Relaxed surfaces of CoFe2Al (P4/nmm)

Miller indices refer to the conventional cell with roughly a = 4.0 Å, c = 5.7 Å. A slab's termination, or an adsorbate's site, needn't be the most stable one. Unless it was free, the lattice is the bulk crystal's, which may come from another functional.

A (112) slab (12 Al, 12 Co and 24 Fe atoms, net moment 78.5 μB), relaxed in r2SCAN:
48
Lattice="5.6412 0 0 0 8.1663 0 0 0 24.4456" pbc="T T F"
Al 0 0.111 7.052
Fe 1.516 2.167 7.088
Fe 4.126 2.167 7.088
Al 0 4.242 7.096
Co 1.415 6.268 7.131
Co 4.226 6.268 7.131
Fe 2.821 4.291 7.247
Fe 2.821 0.069 7.255
Co 1.403 4.265 9.136
Co 4.238 4.265 9.136
Fe 0 6.285 9.125
Al 2.821 6.265 9.141
Fe 1.398 0.18 9.182
Fe 4.244 0.18 9.182
Fe 0 2.255 9.158
Al 2.821 2.265 9.253
Al 0 4.294 11.139
Fe 2.821 0.297 11.235
Co 1.402 2.311 11.193
Co 4.24 2.311 11.193
Fe 2.821 4.324 11.159
Fe 1.403 6.388 11.222
Fe 4.238 6.388 11.222
Al 0 0.323 11.268
Fe 0 2.397 13.21
Al 2.821 2.371 13.177
Fe 1.417 4.472 13.224
Fe 4.224 4.472 13.224
Co 1.419 0.383 13.253
Co 4.222 0.383 13.253
Fe 0 6.536 13.286
Al 2.821 6.566 13.307
Al 0 0.428 15.193
Fe 2.821 0.438 15.288
Fe 1.423 2.513 15.263
Fe 4.218 2.513 15.263
Al 0 4.595 15.305
Fe 2.821 4.574 15.32
Co 1.417 6.594 15.309
Co 4.224 6.594 15.309
Fe 0 2.625 17.19
Fe 0 6.569 17.198
Co 1.405 4.592 17.314
Co 4.236 4.592 17.314
Al 2.821 6.618 17.35
Fe 1.305 0.526 17.358
Fe 4.336 0.526 17.358
Al 2.821 2.583 17.393

A (114) slab (18 Al, 18 Co and 36 Fe atoms, net moment 119.3 μB), relaxed in r2SCAN:
72
Lattice="5.6412 0 0 0 12.7341 0 0 0 25.8317" pbc="T T F"
Al 2.821 0.834 7.141
Fe 0 0.893 7.193
Co 1.41 2.736 7.711
Co 4.232 2.736 7.711
Fe 1.459 8.922 7.804
Fe 4.182 8.922 7.804
Al 2.821 4.698 8.153
Al 0 11.007 8.292
Fe 0 4.613 8.362
Fe 2.821 10.99 8.422
Fe 1.396 6.648 8.931
Fe 4.245 6.648 8.931
Co 1.394 0.203 8.959
Co 4.248 0.203 8.959
Al 0 2.132 9.625
Fe 2.821 2.158 9.613
Al 2.821 8.549 9.85
Fe 0 8.568 9.752
Fe 1.422 4.132 10.244
Fe 4.219 4.132 10.244
Co 1.405 10.486 10.284
Co 4.237 10.486 10.284
Fe 0 12.386 10.928
Al 2.821 12.385 10.889
Al 0 6.08 11.011
Fe 2.821 6.074 10.994
Fe 1.42 1.602 11.607
Fe 4.222 1.602 11.607
Co 1.4 7.966 11.669
Co 4.241 7.966 11.669
Fe 0 3.57 12.244
Al 0 9.883 12.212
Fe 2.821 9.898 12.246
Al 2.821 3.59 12.272
Co 1.41 5.476 12.916
Co 4.232 5.476 12.916
Fe 1.412 11.843 12.916
Fe 4.229 11.843 12.916
Al 0 1.069 13.62
Fe 2.821 1.053 13.586
Fe 0 7.382 13.588
Al 2.821 7.362 13.56
Co 1.4 2.986 14.163
Co 4.241 2.986 14.163
Fe 1.42 9.35 14.224
Fe 4.222 9.35 14.224
Al 0 4.872 14.821
Fe 2.821 4.878 14.838
Fe 0 11.3 14.904
Al 2.821 11.3 14.943
Co 1.405 0.466 15.548
Co 4.237 0.466 15.548
Fe 1.422 6.82 15.588
Fe 4.219 6.82 15.588
Al 2.821 2.403 15.982
Fe 0 2.383 16.079
Al 0 8.82 16.207
Fe 2.821 8.793 16.219
Fe 1.396 4.304 16.901
Fe 4.245 4.304 16.901
Co 1.394 10.749 16.873
Co 4.248 10.749 16.873
Fe 2.821 12.695 17.41
Fe 0 6.339 17.47
Al 0 12.679 17.54
Al 2.821 6.253 17.679
Fe 1.459 2.03 18.028
Fe 4.182 2.03 18.028
Co 1.41 8.215 18.121
Co 4.232 8.215 18.121
Fe 0 10.059 18.639
Al 2.821 10.117 18.691

A (212) slab (14 Al, 14 Co and 28 Fe atoms, net moment 92.6 μB), relaxed in r2SCAN:
56
Lattice="7.1258 0 0 -2.233 8.6355 0 0 0 24.1106" pbc="T T F"
Al 2.19 6.7 7.139
Fe -0.44 2.313 7.197
Co 5.688 0.169 7.272
Fe 0.81 4.608 7.273
Al 5.412 4.744 7.661
Fe -0.307 6.885 7.838
Fe 3.316 0.378 7.94
Co 4.445 2.53 7.871
Fe 0.811 0.525 8.48
Co 3.165 4.949 8.548
Al 2.057 2.772 8.568
Fe 4.429 7.058 8.655
Fe -0.321 3.25 9.325
Co 2.154 7.512 9.432
Al 5.583 1.042 9.466
Fe 0.964 5.383 9.471
Co 3.214 1.296 10.121
Fe 4.405 3.454 10.088
Fe -1.422 5.575 10.088
Al -0.174 7.778 10.202
Fe 0.886 1.623 10.907
Co 2.11 3.751 10.889
Al 3.294 5.875 10.86
Fe 4.543 8.064 10.943
Fe 5.643 1.992 11.726
Al -0.15 4.116 11.708
Co 1.023 6.257 11.706
Fe 2.184 8.434 11.692
Co 2.064 0.069 12.405
Al 3.237 2.21 12.402
Fe 4.569 4.334 12.385
Fe -1.33 6.527 12.419
Co 0.977 2.574 13.222
Fe 2.201 4.703 13.203
Fe 3.437 6.897 13.168
Al 6.919 0.451 13.251
Al 1.028 7.183 13.908
Fe 4.509 0.751 14.023
Fe 5.807 2.872 14.023
Co -0.127 5.03 13.99
Fe 2.123 0.943 14.64
Al 4.629 5.284 14.645
Co -1.3 7.449 14.679
Fe 3.407 3.076 14.785
Al 1.03 3.554 15.542
Fe 3.551 7.904 15.456
Co -0.078 1.376 15.562
Fe 2.276 5.801 15.63
Co 5.767 3.795 16.24
Fe -0.229 5.948 16.171
Fe 1.161 8.077 16.273
Al 4.801 1.582 16.45
Fe 2.276 1.718 16.838
Co 4.524 6.157 16.839
Fe 3.526 4.013 16.914
Al -1.336 8.262 16.971

A (111) slab (10 Al, 10 Co and 20 Fe atoms, net moment 65.6 μB), relaxed in r2SCAN with the first 16 atoms held:
40
Lattice="5.6412 0 0 2.8206 6.5438 0 0 0 26.2632" pbc="T T F"
Co 1.41 2.896 10.888
Co 4.231 2.896 10.888
Fe 5.641 0.997 11.543
Al 2.821 1.027 11.558
Fe 4.231 5.56 12.16
Fe 7.052 5.56 12.16
Al 5.641 3.55 12.763
Fe 2.821 3.58 12.777
Co 1.41 1.681 13.433
Co 4.231 1.681 13.433
Fe 5.641 6.325 14.088
Al 2.821 6.355 14.103
Fe 4.231 4.345 14.705
Fe 7.052 4.345 14.705
Al 2.821 2.334 15.308
Fe 5.641 2.364 15.322
Fe 1.451 1.649 7.149
Fe 4.19 1.649 7.149
Al 5.641 5.999 7.621
Fe 2.821 6.159 7.775
Co 4.188 4.043 8.222
Co 7.095 4.043 8.222
Fe 2.821 2.218 9.046
Al 5.641 2.255 9.081
Fe 1.416 0.229 9.613
Fe 4.225 0.229 9.613
Al 2.821 4.752 10.17
Fe 5.641 4.782 10.164
Co 1.409 0.465 16.024
Co 4.232 0.465 16.024
Fe 2.821 5.085 16.623
Al 5.641 5.109 16.62
Fe 1.394 3.09 17.229
Fe 4.247 3.09 17.229
Fe 2.821 1.11 17.862
Al 5.641 1.105 17.962
Co 4.246 5.677 18.521
Co 7.036 5.677 18.521
Fe 5.641 3.809 19.027
Al 2.821 3.785 19.099

A (221) slab (16 Al, 16 Co and 32 Fe atoms, net moment 106.8 μB), relaxed in r2SCAN with the first 24 atoms held:
64
Lattice="5.6412 0 0 2.8206 12.1415 0 0 0 24.789" pbc="T T F"
Fe 1.41 1.561 10.499
Fe 4.231 1.561 10.499
Fe 2.821 9.111 10.853
Al 5.641 9.144 10.86
Co 1.41 4.433 11.185
Co 4.231 4.433 11.185
Al 2.821 11.863 11.51
Fe 5.641 11.896 11.518
Fe 4.231 7.304 11.871
Fe 7.052 7.304 11.871
Al 2.821 2.745 12.232
Fe 5.641 2.713 12.224
Co 4.231 10.176 12.557
Co 7.052 10.176 12.557
Fe 2.821 5.497 12.889
Al 5.641 5.465 12.882
Fe 1.41 0.906 13.243
Fe 4.231 0.906 13.243
Al 2.821 8.489 13.604
Fe 5.641 8.456 13.596
Co 1.41 3.777 13.929
Co 4.231 3.777 13.929
Fe 2.821 11.24 14.261
Al 5.641 11.208 14.253
Co 4.291 11.852 7.07
Co 6.991 11.852 7.07
Al 5.641 6.774 7.516
Fe 2.821 6.885 7.535
Fe 1.479 2.245 7.671
Fe 4.163 2.245 7.671
Al 2.821 9.853 7.944
Fe 5.641 9.881 8.098
Co 1.491 4.996 8.351
Co 4.15 4.996 8.351
Fe 5.641 0.492 8.797
Al 2.821 0.421 8.878
Fe 4.216 8.004 9.1
Fe 7.067 8.004 9.1
Fe 2.821 3.322 9.494
Al 5.641 3.384 9.487
Co 4.216 10.827 9.764
Co 7.067 10.827 9.764
Al 2.821 6.121 10.112
Fe 5.641 6.129 10.122
Fe 4.244 6.668 14.615
Fe 7.038 6.668 14.615
Fe 2.821 2.084 14.981
Al 5.641 2.101 14.986
Co 4.246 9.489 15.376
Co 7.036 9.489 15.376
Al 2.821 4.799 15.536
Fe 5.641 4.849 15.579
Fe 1.41 0.259 15.974
Fe 4.231 0.259 15.974
Fe 2.821 7.663 16.322
Al 5.641 7.771 16.482
Co 1.359 3.215 16.741
Co 4.282 3.215 16.741
Al 2.821 10.607 16.945
Fe 5.641 10.673 16.906
Fe 1.404 5.73 17.341
Fe 4.237 5.73 17.341
Fe 5.641 1.353 17.565
Al 2.821 1.45 17.613

A (213) slab (16 Al, 16 Co and 32 Fe atoms, net moment 106.1 μB), relaxed in r2SCAN:
64
Lattice="8.1663 0 0 1.9484 8.7041 0 0 0 24.609" pbc="T T F"
Al 2.39 7.291 7.19
Fe 8.302 8.649 7.39
Co 4.478 8.642 7.47
Fe 0.405 1.235 7.825
Fe 4.421 1.426 7.835
Co 2.376 2.666 8.032
Fe 6.504 2.689 7.988
Al 4.389 4.086 8.225
Al 8.564 4.067 8.344
Fe 6.471 5.539 8.555
Co 2.398 5.403 8.684
Fe 4.349 6.766 9.046
Fe 8.612 6.763 9.08
Fe 6.487 8.046 9.09
Co 2.376 8.177 9.403
Al 2.46 0.849 9.682
Al 6.555 0.83 9.747
Co 8.572 2.194 9.983
Fe 4.497 2.258 10.014
Fe 2.417 3.568 10.287
Fe 6.567 3.594 10.313
Fe 4.479 4.916 10.637
Co 8.578 4.946 10.659
Al 2.406 6.312 10.98
Al 6.561 6.306 11.012
Fe 4.475 7.675 11.303
Co 8.553 7.68 11.318
Fe 4.574 0.345 11.649
Fe 0.466 0.364 11.667
Co 6.588 1.725 11.981
Fe 2.508 1.759 11.998
Al 8.565 3.101 12.249
Al 4.615 3.089 12.36
Fe 2.506 4.431 12.611
Co 6.593 4.465 12.628
Fe 4.548 5.826 12.942
Fe 8.607 5.845 12.96
Fe 2.488 7.219 13.306
Co 6.576 7.214 13.291
Al 4.557 8.582 13.629
Al 8.568 8.588 13.597
Co 4.603 1.244 13.95
Fe 0.536 1.274 13.972
Fe 2.598 2.622 14.322
Fe 6.613 2.596 14.296
Fe 8.684 3.932 14.595
Co 4.608 3.996 14.626
Al 2.555 5.341 14.927
Al 6.626 5.36 14.861
Co 4.587 6.717 15.206
Fe 8.642 6.848 15.519
Fe 6.517 8.131 15.529
Fe 2.614 8.128 15.563
Co 2.616 0.786 15.925
Fe 6.71 0.651 16.054
Al 4.616 2.123 16.265
Al 0.626 2.104 16.384
Co 2.638 3.523 16.577
Fe 6.676 3.501 16.621
Fe 8.76 4.764 16.774
Fe 4.61 4.954 16.784
Co 2.485 6.252 17.139
Fe 6.827 6.245 17.219
Al 4.573 7.602 17.419
